Relaxed surfaces of Sc7Zr11B34HgBi (P3m1)

Miller indices refer to the conventional cell with roughly a = 3.2 Å, c = 68.1 Å. A slab's termination, or an adsorbate's site, needn't be the most stable one. Unless it was free, the lattice is the bulk crystal's, which may come from another functional.

A (0001) slab (34 B, 1 Bi, 1 Hg, 7 Sc and 11 Zr atoms), relaxed in r2SCAN with the first 48 atoms held:
54
Lattice="3.1693 0 0 -1.5847 2.7447 0 0 0 79.9903" pbc="T T F"
B 1.585 0.915 11.731
B 0 1.83 11.747
Zr 0 0 13.525
B 1.585 0.915 15.317
B 0 1.83 15.319
Sc 0 0 17.067
B 1.585 0.915 18.832
B 0 1.83 18.832
Zr 0 0 20.623
B 1.585 0.915 22.386
B 0 1.83 22.386
Zr 0 0 24.149
B 1.585 0.915 25.942
B 0 1.83 25.942
Sc 0 0 27.695
B 1.585 0.915 29.452
B 0 1.83 29.452
Zr 0 0 31.243
B 1.585 0.915 33.006
B 0 1.83 33.006
Zr 0 0 34.77
B 1.585 0.915 36.561
B 0 1.83 36.561
Sc 0 0 38.316
B 1.585 0.915 40.071
B 0 1.83 40.071
Zr 0 0 41.862
B 1.585 0.915 43.625
B 0 1.83 43.626
Zr 0 0 45.389
B 1.585 0.915 47.18
B 0 1.83 47.181
Sc 0 0 48.935
B 1.585 0.915 50.69
B 0 1.83 50.69
Zr 0 0 52.481
B 1.585 0.915 54.245
B 0 1.83 54.245
Zr 0 0 56.009
B 1.585 0.915 57.8
B 0 1.83 57.801
Sc 0 0 59.552
B 1.585 0.915 61.311
B 0 1.83 61.311
Zr 0 0 63.098
B 1.585 0.915 64.862
B 0 1.83 64.861
Zr 0 0 66.633
Bi 0 1.83 7.451
Sc 0 0 10.069
B 1.585 0.915 68.437
B 0 1.83 68.432
Sc 0 0 70.105
Hg 0 1.83 72.583

A (10-16) slab (136 B, 4 Bi, 4 Hg, 28 Sc and 44 Zr atoms), relaxed in r2SCAN with the first 101 atoms held:
216
Lattice="3.1693 0 0 0 70.0257 0 0 0 28.235" pbc="T T F"
B 1.585 14.252 11.736
B 0 17.879 11.672
Zr 1.585 45.197 11.693
B 1.585 6.911 11.842
Bi 0 65.277 11.845
B 0 3.279 11.905
Zr 0 34.23 11.864
Zr 1.585 23.263 12.034
B 1.585 54.231 11.997
B 0 50.565 12.051
Zr 0 12.295 12.204
B 1.585 39.597 12.221
B 0 43.267 12.168
B 1.585 32.3 12.338
Sc 0 59.519 12.335
Zr 1.585 1.323 12.373
B 0 28.63 12.391
B 0 21.334 12.508
Sc 1.585 48.641 12.527
B 1.585 17.663 12.562
B 0 6.696 12.732
B 1.585 10.365 12.678
Sc 0 37.676 12.697
B 1.585 57.699 12.835
B 0 69.405 12.844
Sc 1.585 26.709 12.868
B 0 54.017 12.886
Sc 0 15.741 13.038
B 0 46.724 13.004
B 1.585 43.052 13.057
Sc 1.585 4.766 13.206
B 0 32.085 13.227
B 1.585 35.756 13.174
B 0 24.789 13.344
B 1.585 21.118 13.398
Zr 1.585 52.088 13.361
B 1.585 13.821 13.515
Zr 0 41.123 13.531
B 0 10.15 13.568
B 0 2.851 13.684
Zr 1.585 30.156 13.702
B 0 57.492 13.727
B 1.585 69.175 13.73
B 0 50.135 13.829
Hg 1.585 61.647 13.791
Zr 0 19.189 13.872
B 1.585 46.508 13.893
Zr 1.585 8.222 14.042
B 1.585 39.167 13.999
B 0 35.54 14.063
B 1.585 24.573 14.234
B 0 28.2 14.17
Zr 1.585 55.524 14.192
Sc 0 67.354 14.23
B 1.585 17.233 14.34
B 0 13.606 14.404
Zr 0 44.552 14.361
B 0 6.265 14.51
Zr 1.585 33.584 14.531
Bi 1.585 64.632 14.513
B 1.585 2.634 14.573
Zr 0 22.617 14.702
B 1.585 49.92 14.719
B 0 53.586 14.664
B 1.585 42.622 14.835
Zr 1.585 11.649 14.872
B 0 38.952 14.889
Zr 0 0.677 15.041
B 0 31.655 15.006
Sc 1.585 58.873 15.002
B 1.585 27.985 15.059
B 0 17.018 15.229
B 1.585 20.688 15.176
Sc 0 47.995 15.194
B 0 9.72 15.346
B 1.585 6.051 15.4
Sc 1.585 37.031 15.365
Sc 0 26.064 15.535
B 0 57.053 15.503
B 1.585 68.76 15.512
B 1.585 53.371 15.554
Sc 1.585 15.096 15.706
B 0 42.406 15.725
B 1.585 46.078 15.672
B 0 35.11 15.842
Sc 0 4.12 15.874
B 1.585 31.44 15.895
B 1.585 24.143 16.012
Zr 0 51.442 16.028
B 0 20.473 16.065
B 1.585 9.505 16.235
B 0 13.176 16.182
Zr 1.585 40.478 16.199
B 1.585 2.206 16.352
Zr 0 29.511 16.369
B 1.585 56.847 16.395
B 0 68.529 16.397
Zr 1.585 18.544 16.54
B 1.585 49.49 16.497
Hg 0 61.001 16.458
B 0 45.863 16.561
B 1.585 58.824 7.842
B 0 47.908 8.043
B 1.585 36.941 8.213
B 0 58.71 8.307
B 0 25.975 8.383
B 1.585 47.794 8.487
B 1.585 15.002 8.555
B 0 36.827 8.658
B 1.585 25.861 8.828
Zr 1.585 56.685 8.871
B 0 14.888 9.002
Zr 0 45.725 9.027
Zr 1.585 34.757 9.197
Zr 0 23.791 9.367
Zr 1.585 12.828 9.544
B 0 54.928 9.464
B 1.585 43.97 9.604
Sc 1.585 60.182 9.665
B 0 33.004 9.774
B 1.585 22.038 9.945
Sc 0 49.342 9.917
B 0 11.07 10.114
Sc 1.585 38.377 10.089
B 1.585 54.632 10.185
B 0 58.309 10.161
Sc 0 27.41 10.259
B 0 43.664 10.334
B 1.585 47.354 10.328
Sc 1.585 16.439 10.425
B 1.585 32.697 10.505
B 0 36.387 10.498
B 1.585 69.884 10.522
Sc 0 5.327 10.595
B 0 21.731 10.676
B 1.585 25.421 10.668
Zr 0 52.747 10.726
B 1.585 10.763 10.845
B 0 14.454 10.848
Zr 1.585 41.783 10.897
Hg 0 62.375 10.89
B 1.585 58.101 11.045
B 0 69.787 10.998
Zr 0 30.816 11.068
B 1.585 3.613 11.176
Zr 1.585 19.849 11.235
B 0 47.131 11.203
B 1.585 50.788 11.209
Zr 0 8.874 11.398
B 1.585 36.165 11.373
B 0 39.819 11.38
B 0 25.197 11.544
B 1.585 28.852 11.551
Zr 0 56.175 11.565
Sc 1.585 67.89 11.592
Zr 0 7.576 16.67
B 1.585 34.889 16.682
B 0 38.543 16.689
Zr 0 54.849 16.823
B 0 23.922 16.852
B 1.585 27.576 16.86
B 1.585 12.955 17.022
B 0 16.609 17.03
Zr 1.585 43.892 16.997
Sc 1.585 66.669 16.951
B 0 1.983 17.234
B 1.585 5.651 17.208
Zr 0 32.924 17.165
Zr 1.585 21.957 17.335
B 0 49.287 17.386
B 1.585 52.973 17.382
Zr 0 10.996 17.501
Bi 0 63.908 17.537
Zr 1.585 0.002 17.646
B 1.585 38.319 17.564
B 0 42.009 17.557
B 0 27.353 17.735
B 1.585 31.043 17.728
Sc 0 58.217 17.669
Sc 1.585 47.301 17.809
B 1.585 16.385 17.905
B 0 20.076 17.899
B 1.585 9.116 18.039
Sc 0 36.331 17.974
B 0 5.435 18.082
Sc 1.585 25.364 18.144
B 0 52.672 18.116
B 0 68.138 18.224
Sc 0 14.399 18.314
B 1.585 41.703 18.288
B 0 30.737 18.459
Sc 1.585 3.428 18.57
B 1.585 19.77 18.629
Zr 1.585 50.909 18.687
B 0 8.812 18.764
Zr 0 39.95 18.866
B 0 1.48 18.988
Zr 1.585 28.984 19.036
B 1.585 67.89 19.064
Zr 0 18.016 19.206
B 0 48.851 19.231
Hg 1.585 60.381 19.335
Zr 1.585 7.094 19.357
B 1.585 37.879 19.405
B 0 26.913 19.575
B 1.585 1.148 19.746
B 1.585 15.946 19.745
B 1.585 48.737 19.68
B 0 37.766 19.849
Sc 0 66.146 19.766
B 0 5.057 19.945
B 1.585 26.8 20.02
B 0 15.832 20.19
Zr 0 69.512 20.303
B 1.585 4.951 20.404
Bi 1.585 63.56 20.666

A (01-16) slab (136 B, 4 Bi, 4 Hg, 28 Sc and 44 Zr atoms), relaxed in r2SCAN with the first 99 atoms held:
216
Lattice="3.1693 0 0 0 70.0257 0 0 0 28.0625" pbc="T T F"
B 0 4.528 11.731
Sc 1.585 31.873 11.704
B 0 59.18 11.686
B 1.585 62.871 11.734
Bi 1.585 0.2 11.837
B 0 11.86 11.84
B 1.585 15.529 11.893
Sc 0 42.84 11.874
B 1.585 22.827 12.01
Sc 1.585 53.805 12.045
B 0 26.497 12.063
Zr 1.585 6.486 12.199
B 0 33.794 12.18
B 1.585 37.464 12.234
Sc 0 64.683 12.237
Zr 0 17.459 12.368
B 1.585 44.761 12.351
B 0 48.431 12.404
Zr 1.585 28.427 12.538
B 0 55.729 12.521
B 1.585 59.396 12.575
Hg 1.585 67.241 12.559
B 0 8.445 12.666
B 1.585 12.075 12.729
Zr 0 39.394 12.708
B 1.585 19.416 12.835
B 0 23.042 12.899
Zr 1.585 50.361 12.878
Sc 1.585 3.137 13.009
B 0 30.383 13.006
Zr 0 61.333 13.047
B 1.585 34.009 13.07
Zr 0 14.032 13.197
B 1.585 41.35 13.176
B 0 44.976 13.24
B 0 52.318 13.346
Zr 1.585 24.999 13.367
B 1.585 55.944 13.41
B 0 4.974 13.506
Zr 0 35.966 13.538
B 1.585 63.293 13.515
B 1.585 8.658 13.556
B 1.585 15.96 13.672
B 0 19.631 13.725
Zr 1.585 46.933 13.708
B 0 26.928 13.842
B 1.585 30.598 13.895
Zr 0 57.897 13.879
Sc 0 10.575 14.033
B 1.585 37.895 14.012
B 0 41.565 14.065
Sc 1.585 21.551 14.202
B 0 48.862 14.182
B 1.585 52.533 14.236
B 1.585 5.174 14.399
Sc 0 32.519 14.372
B 1.585 59.825 14.354
B 0 63.517 14.402
Bi 0 0.846 14.505
B 1.585 12.505 14.508
Sc 1.585 43.486 14.542
B 0 16.175 14.561
B 0 23.473 14.678
B 1.585 27.143 14.731
Sc 0 54.45 14.713
B 1.585 34.44 14.848
Zr 0 7.132 14.866
B 0 38.11 14.901
Sc 1.585 65.328 14.905
Zr 1.585 18.104 15.035
B 0 45.407 15.018
B 1.585 49.077 15.072
Zr 0 29.072 15.206
B 1.585 56.375 15.188
B 0 60.041 15.243
Hg 0 67.886 15.227
B 1.585 9.091 15.334
B 0 12.721 15.397
Zr 1.585 40.039 15.376
B 0 20.061 15.503
Zr 0 51.007 15.546
B 1.585 23.688 15.567
Sc 0 3.783 15.677
B 1.585 31.029 15.673
B 0 34.655 15.737
Zr 1.585 61.979 15.715
B 0 41.995 15.844
Zr 1.585 14.677 15.865
B 1.585 45.622 15.908
Zr 0 25.644 16.035
B 1.585 52.963 16.014
B 0 56.59 16.078
B 1.585 5.62 16.174
B 0 9.304 16.223
Zr 1.585 36.611 16.205
B 0 63.938 16.182
B 0 16.605 16.339
B 1.585 20.276 16.392
Zr 0 47.578 16.376
B 1.585 18.275 7.861
Zr 0 12.753 7.95
B 0 29.251 8.033
Zr 1.585 23.755 8.125
B 1.585 40.218 8.203
B 0 18.37 8.32
Zr 0 34.722 8.297
B 1.585 14.479 8.446
B 0 51.193 8.376
B 0 3.827 8.527
B 1.585 29.345 8.491
Zr 1.585 45.69 8.467
B 0 25.466 8.625
Zr 0 56.688 8.635
B 0 40.313 8.662
Sc 0 9.331 8.809
B 1.585 36.434 8.795
B 1.585 51.285 8.833
Sc 1.585 20.377 8.907
B 1.585 3.929 8.997
B 0 47.401 8.966
Sc 0 31.349 9.08
B 1.585 58.416 9.132
B 1.585 11.222 9.223
B 0 14.804 9.192
Sc 1.585 42.317 9.25
B 0 22.243 9.393
B 1.585 25.789 9.374
Sc 0 53.298 9.416
B 0 36.757 9.545
Zr 0 5.923 9.57
B 1.585 33.211 9.566
Zr 1.585 16.736 9.676
B 0 44.179 9.737
B 1.585 47.725 9.715
Zr 0 27.716 9.85
B 1.585 55.155 9.905
B 0 58.758 9.862
B 1.585 7.86 10.042
Zr 1.585 38.684 10.02
B 0 11.446 10.07
B 0 18.786 10.164
B 1.585 22.445 10.244
Zr 0 49.652 10.19
B 1.585 29.758 10.337
Sc 0 2.457 10.351
B 0 33.414 10.416
Zr 1.585 60.715 10.389
B 0 40.726 10.507
Zr 1.585 13.363 10.59
B 1.585 44.381 10.587
B 1.585 51.693 10.677
B 1.585 4.325 10.841
Zr 0 24.345 10.768
B 0 55.362 10.754
B 0 8.045 10.905
Zr 1.585 35.313 10.939
B 0 15.289 11.011
B 1.585 18.99 11.043
B 0 62.51 10.967
Zr 0 46.28 11.11
B 1.585 26.265 11.184
B 0 29.961 11.216
Zr 1.585 57.26 11.27
Sc 1.585 9.943 11.376
B 0 37.233 11.354
B 1.585 40.928 11.386
Sc 0 20.902 11.525
B 1.585 48.201 11.524
B 0 51.896 11.555
B 0 31.195 16.53
B 1.585 27.61 16.553
Zr 1.585 58.618 16.583
Sc 1.585 11.183 16.658
B 0 38.577 16.723
B 1.585 42.162 16.7
Sc 0 22.097 16.842
B 1.585 49.543 16.895
B 0 53.132 16.87
B 0 5.764 17.047
Sc 1.585 33.057 17.006
B 1.585 16.946 17.125
B 0 60.542 17.102
B 1.585 64.178 17.073
B 0 13.174 17.242
Sc 0 44.023 17.176
B 0 27.927 17.317
Sc 1.585 54.992 17.349
B 1.585 24.087 17.42
Bi 1.585 1.572 17.506
Zr 1.585 7.709 17.485
B 1.585 38.895 17.487
Sc 0 66.042 17.522
Zr 0 18.667 17.622
B 0 35.047 17.589
B 1.585 13.251 17.734
B 0 49.862 17.658
Zr 1.585 29.658 17.803
B 1.585 46.013 17.76
B 1.585 60.876 17.845
B 0 24.187 17.889
B 0 56.987 17.927
Zr 0 40.625 17.974
Hg 1.585 68.549 18.04
B 0 9.657 18.087
B 1.585 35.144 18.056
Zr 1.585 51.593 18.144
B 0 46.111 18.227
Sc 1.585 4.52 18.437
B 1.585 57.083 18.392
Zr 0 62.649 18.398
B 1.585 9.799 18.55
B 1.585 64.655 18.835
B 0 64.98 19.571
Bi 0 2.664 20.448
Sc 1.585 66.453 20.404
Hg 0 69.133 20.883

A (10-16) slab (136 B, 4 Bi, 4 Hg, 28 Sc and 44 Zr atoms), relaxed in r2SCAN with the first 131 atoms held:
216
Lattice="3.1693 0 0 0 70.0257 0 0 0 29.8479" pbc="T T F"
B 1.585 3.925 11.737
B 0 7.556 11.674
Zr 1.585 34.875 11.695
B 0 54.877 11.828
Zr 0 23.908 11.865
B 1.585 51.211 11.882
Zr 1.585 12.94 12.035
B 1.585 43.913 11.999
B 0 40.243 12.053
Zr 0 1.968 12.205
B 1.585 29.276 12.223
B 0 32.946 12.17
Sc 1.585 60.164 12.166
B 1.585 21.979 12.34
B 0 18.309 12.393
Sc 0 49.286 12.358
B 0 11.011 12.51
Sc 1.585 38.322 12.529
B 1.585 7.341 12.563
B 1.585 0.025 12.676
Sc 0 27.355 12.699
B 1.585 54.662 12.718
B 0 58.344 12.667
B 1.585 47.369 12.835
Sc 1.585 16.387 12.869
B 0 43.697 12.888
Sc 0 5.411 13.038
B 0 36.401 13.006
B 1.585 32.731 13.059
B 0 21.764 13.229
B 1.585 25.434 13.176
Zr 0 52.733 13.192
B 0 14.467 13.346
B 1.585 10.796 13.399
Zr 1.585 41.769 13.363
B 1.585 3.497 13.516
Zr 0 30.802 13.533
B 1.585 58.138 13.558
Hg 0 62.292 13.622
B 0 69.82 13.561
Zr 1.585 19.835 13.704
B 0 47.154 13.725
B 1.585 50.781 13.661
B 0 39.813 13.831
Zr 0 8.868 13.874
B 1.585 36.186 13.895
B 1.585 28.845 14.001
Zr 0 56.169 14.023
B 0 25.219 14.065
Sc 1.585 67.999 14.062
B 1.585 14.252 14.235
B 0 17.879 14.172
Zr 1.585 45.197 14.193
B 1.585 6.911 14.342
Bi 0 65.277 14.345
B 0 3.279 14.404
Zr 0 34.23 14.363
Zr 1.585 23.263 14.533
B 1.585 54.231 14.496
B 0 50.565 14.55
Zr 0 12.295 14.703
B 1.585 39.597 14.72
B 0 43.267 14.667
B 1.585 32.3 14.837
Sc 0 59.519 14.834
Zr 1.585 1.323 14.872
B 0 28.63 14.891
B 0 21.334 15.008
Sc 1.585 48.641 15.026
B 1.585 17.663 15.061
B 0 6.696 15.231
B 1.585 10.365 15.178
Sc 0 37.676 15.197
B 1.585 57.699 15.335
B 0 69.405 15.344
Sc 1.585 26.709 15.367
B 0 54.017 15.385
Sc 0 15.741 15.537
B 0 46.724 15.503
B 1.585 43.052 15.556
Sc 1.585 4.766 15.705
B 0 32.085 15.727
B 1.585 35.756 15.673
B 0 24.789 15.844
B 1.585 21.118 15.897
Zr 1.585 52.088 15.86
B 1.585 13.821 16.014
Zr 0 41.123 16.031
B 0 10.15 16.067
B 0 2.851 16.183
Zr 1.585 30.156 16.201
B 0 57.492 16.226
B 1.585 69.175 16.229
B 0 50.135 16.329
Hg 1.585 61.647 16.29
Zr 0 19.189 16.371
B 1.585 46.508 16.392
Zr 1.585 8.222 16.542
B 1.585 39.167 16.499
B 0 35.54 16.563
B 1.585 24.573 16.733
B 0 28.2 16.669
Zr 1.585 55.524 16.691
Sc 0 67.354 16.73
B 1.585 17.233 16.839
B 0 13.606 16.903
Zr 0 44.552 16.86
B 0 6.265 17.01
Zr 1.585 33.584 17.031
Bi 1.585 64.632 17.012
B 1.585 2.634 17.072
Zr 0 22.617 17.201
B 1.585 49.92 17.218
B 0 53.586 17.164
B 1.585 42.622 17.335
Zr 1.585 11.649 17.371
B 0 38.952 17.388
Zr 0 0.677 17.54
B 0 31.655 17.505
Sc 1.585 58.873 17.502
B 1.585 27.985 17.558
B 0 17.018 17.729
B 1.585 20.688 17.675
Sc 0 47.995 17.694
B 0 9.72 17.845
B 1.585 6.051 17.899
Sc 1.585 37.031 17.865
Sc 0 26.064 18.035
B 0 57.053 18.003
B 1.585 68.76 18.011
B 1.585 53.371 18.053
B 1.585 48.548 7.878
B 0 37.587 8.045
B 1.585 26.62 8.216
B 0 48.432 8.325
B 0 15.654 8.388
B 1.585 37.474 8.49
B 0 26.507 8.661
B 1.585 15.539 8.831
Zr 1.585 46.374 8.88
Zr 0 35.404 9.03
Zr 1.585 24.436 9.2
Zr 0 13.471 9.37
B 0 44.625 9.461
B 1.585 33.649 9.604
Sc 1.585 49.975 9.748
B 0 22.682 9.774
B 1.585 11.715 9.943
Sc 0 39.022 9.92
Sc 1.585 28.055 10.091
B 1.585 44.318 10.184
B 0 47.996 10.168
Sc 0 17.088 10.262
B 0 33.341 10.334
B 1.585 37.034 10.33
B 1.585 58.853 10.334
Sc 1.585 5.981 10.428
B 1.585 22.374 10.505
B 0 26.066 10.501
Zr 1.585 53.341 10.617
B 0 11.408 10.675
B 1.585 15.098 10.671
Zr 0 42.43 10.731
B 0 58.737 10.821
Zr 1.585 31.462 10.9
B 0 4.26 11.013
B 1.585 47.778 11.043
B 0 51.447 11.037
Zr 0 20.495 11.07
Zr 1.585 9.521 11.225
B 0 36.81 11.206
B 1.585 40.465 11.212
B 1.585 25.843 11.376
B 0 29.497 11.383
Zr 1.585 56.764 11.373
B 0 14.876 11.547
B 1.585 18.531 11.554
Zr 0 45.849 11.568
B 0 42.345 18.099
Sc 1.585 15.049 18.152
B 1.585 31.379 18.27
Sc 0 4.054 18.418
B 0 20.408 18.442
Zr 0 51.463 18.545
B 1.585 9.447 18.607
Zr 1.585 40.606 18.691
B 1.585 2.102 18.865
Zr 0 29.64 18.861
B 1.585 56.89 18.873
B 0 68.509 18.893
Zr 1.585 18.663 19.028
Hg 0 60.988 18.998
B 1.585 49.453 19.073
Zr 0 7.721 19.195
B 0 38.559 19.255
Zr 0 54.938 19.319
B 1.585 27.592 19.425
Sc 1.585 66.619 19.379
B 0 1.767 19.635
B 0 16.596 19.574
B 0 49.36 19.572
B 1.585 38.459 19.717
B 1.585 5.687 19.77
B 0 27.492 19.887
B 1.585 53.01 19.925
B 1.585 16.486 20.022
Bi 0 63.894 20.124
Zr 1.585 0.042 20.227
B 0 5.584 20.234
Sc 0 58.235 20.174
B 0 52.873 20.416
B 0 68.071 20.66
B 1.585 67.782 21.394
Hg 1.585 60.377 21.858
Sc 0 66.333 22.338
Bi 1.585 63.692 23.226

A (10-15) slab (136 B, 4 Bi, 4 Hg, 28 Sc and 44 Zr atoms), relaxed in r2SCAN with the first 133 atoms held:
216
Lattice="3.1693 0 0 1.5847 69.4314 0 0 0 30.3089" pbc="T T F"
Zr 3.169 2.636 11.894
B 3.169 11.684 11.852
Sc 1.585 17.069 12.005
B 1.585 26.122 11.964
Zr 3.169 31.499 12.114
B 3.169 40.515 12.066
B 3.169 22.456 12.158
Zr 1.585 45.91 12.22
B 1.585 54.948 12.176
B 1.585 36.893 12.269
Sc 3.169 60.245 12.311
B 1.585 0.713 12.44
B 3.169 51.287 12.371
Sc 3.169 6.109 12.595
B 3.169 15.169 12.555
B 1.585 11.503 12.749
Zr 1.585 20.547 12.706
B 1.585 29.562 12.657
Zr 3.169 34.957 12.812
B 3.169 43.999 12.768
B 3.169 25.941 12.86
Sc 1.585 49.383 12.92
B 1.585 58.446 12.881
B 1.585 40.334 12.963
B 1.585 4.214 13.146
B 3.169 54.769 13.073
B 3.169 18.61 13.249
B 3.169 0.516 13.334
Zr 3.169 9.595 13.298
Zr 1.585 24.004 13.403
B 1.585 33.047 13.36
B 1.585 14.989 13.452
Sc 3.169 38.433 13.513
B 3.169 47.485 13.471
B 3.169 29.382 13.554
Zr 1.585 52.859 13.621
B 1.585 43.818 13.665
Hg 1.585 62.427 13.684
B 1.585 7.657 13.84
B 3.169 58.273 13.78
Sc 3.169 68.147 13.904
B 3.169 4.031 14.042
Zr 3.169 13.051 13.995
B 3.169 22.095 13.951
B 1.585 18.429 14.146
Sc 1.585 27.481 14.104
B 1.585 36.532 14.063
Zr 3.169 41.909 14.213
B 3.169 50.926 14.165
B 3.169 32.866 14.257
Zr 1.585 56.324 14.32
Bi 1.585 65.438 14.291
B 1.585 47.304 14.368
B 1.585 11.141 14.543
Zr 1.585 2.093 14.585
B 3.169 7.477 14.737
Sc 3.169 16.527 14.695
B 3.169 25.58 14.654
B 1.585 21.914 14.848
Zr 1.585 30.957 14.805
B 1.585 39.973 14.756
Zr 3.169 45.367 14.911
B 3.169 54.406 14.867
B 3.169 36.351 14.959
Sc 1.585 59.703 15.001
B 3.169 0.17 15.131
B 1.585 50.745 15.062
B 1.585 14.627 15.246
Sc 1.585 5.566 15.285
B 3.169 29.02 15.348
B 3.169 10.961 15.44
Zr 3.169 20.005 15.397
Zr 1.585 34.414 15.502
B 1.585 43.457 15.459
B 1.585 25.399 15.551
Sc 3.169 48.84 15.611
B 3.169 57.903 15.572
B 3.169 39.792 15.653
B 3.169 3.671 15.837
B 1.585 54.226 15.764
B 1.585 18.068 15.939
Zr 1.585 9.052 15.988
B 3.169 69.405 16.024
B 3.169 14.446 16.142
Zr 3.169 23.462 16.094
B 3.169 32.505 16.05
B 1.585 28.839 16.245
Sc 1.585 37.89 16.203
B 1.585 46.943 16.162
Zr 3.169 52.317 16.312
B 3.169 43.276 16.356
Hg 3.169 61.885 16.375
B 3.169 7.115 16.531
B 1.585 57.731 16.47
B 1.585 21.552 16.642
Sc 1.585 67.604 16.595
B 1.585 3.488 16.733
Zr 1.585 12.508 16.685
B 3.169 17.887 16.836
Sc 3.169 26.938 16.795
B 3.169 35.989 16.753
B 1.585 32.324 16.947
Zr 1.585 41.367 16.904
B 1.585 50.383 16.855
Zr 3.169 55.782 17.011
Bi 3.169 64.896 16.982
B 3.169 46.761 17.058
B 3.169 10.599 17.233
Zr 3.169 1.551 17.276
B 1.585 25.037 17.345
B 1.585 6.934 17.428
Sc 1.585 15.984 17.386
B 3.169 39.43 17.447
B 3.169 21.371 17.539
Zr 3.169 30.414 17.496
B 1.585 35.808 17.65
Zr 1.585 44.825 17.601
B 1.585 53.863 17.557
Sc 3.169 59.16 17.692
B 3.169 50.202 17.752
B 3.169 69.059 17.821
B 3.169 14.084 17.936
Sc 3.169 5.023 17.976
B 1.585 28.477 18.038
B 1.585 10.418 18.13
Zr 1.585 19.462 18.087
B 3.169 42.914 18.149
B 3.169 24.856 18.241
Zr 3.169 33.872 18.193
B 1.585 39.249 18.344
Sc 1.585 48.298 18.302
B 1.585 3.129 18.527
B 3.169 53.683 18.454
B 1.585 59.383 7.853
B 3.169 59.288 8.321
B 3.169 48.479 8.468
B 1.585 48.382 8.917
Zr 1.585 57.282 8.957
B 1.585 37.522 9.061
B 3.169 37.426 9.513
Zr 3.169 46.336 9.536
B 3.169 55.548 9.615
Sc 1.585 60.808 9.628
B 3.169 26.566 9.651
B 3.169 1.197 10.089
B 1.585 26.472 10.103
Zr 1.585 35.385 10.133
B 1.585 15.573 10.212
B 1.585 44.604 10.177
B 3.169 58.955 10.186
Sc 3.169 49.984 10.285
B 1.585 55.279 10.348
B 1.585 1.09 10.571
B 3.169 15.488 10.675
Zr 3.169 24.428 10.729
B 3.169 33.652 10.769
B 1.585 48.012 10.773
Hg 3.169 63.059 10.796
Sc 1.585 39.029 10.874
B 3.169 44.325 10.92
Zr 3.169 53.417 10.963
B 1.585 58.781 11.077
Bi 3.169 66.057 11.064
Sc 1.585 68.631 11.188
Zr 1.585 13.455 11.304
B 1.585 22.707 11.38
B 3.169 37.062 11.373
Sc 3.169 28.073 11.465
B 1.585 33.373 11.512
B 1.585 51.476 11.521
Zr 1.585 42.467 11.554
B 3.169 47.824 11.657
Zr 3.169 56.875 11.669
Zr 3.169 8.518 18.63
B 3.169 17.547 18.651
B 1.585 68.817 18.672
B 1.585 13.898 18.784
Zr 1.585 22.904 18.753
B 1.585 31.999 18.795
Sc 3.169 37.298 18.843
B 3.169 28.309 18.934
B 1.585 42.664 18.927
Zr 1.585 51.913 19.004
B 1.585 6.627 19.242
Hg 1.585 61.353 19.239
Zr 3.169 11.963 19.334
Sc 3.169 67.056 19.335
B 3.169 2.926 19.408
B 3.169 21.046 19.387
Sc 1.585 26.342 19.433
B 1.585 17.358 19.534
B 3.169 31.719 19.539
Zr 3.169 40.943 19.579
B 3.169 49.88 19.632
Zr 1.585 0.961 19.895
B 1.585 10.103 19.936
Sc 3.169 15.388 20.019
B 3.169 6.462 20.13
B 1.585 20.766 20.13
B 1.585 49.794 20.095
Zr 1.585 29.985 20.174
B 1.585 38.899 20.204
Bi 1.585 64.494 20.202
Sc 1.585 4.511 20.642
B 3.169 9.834 20.679
B 3.169 38.805 20.656
Zr 3.169 19.036 20.771
B 3.169 27.945 20.794
B 1.585 27.849 21.246
B 3.169 2.499 21.258
Zr 1.585 8.148 21.342
B 1.585 16.989 21.39
B 1.585 2.425 21.728
B 3.169 16.892 21.839
B 3.169 6.148 21.998
B 1.585 6.031 22.455
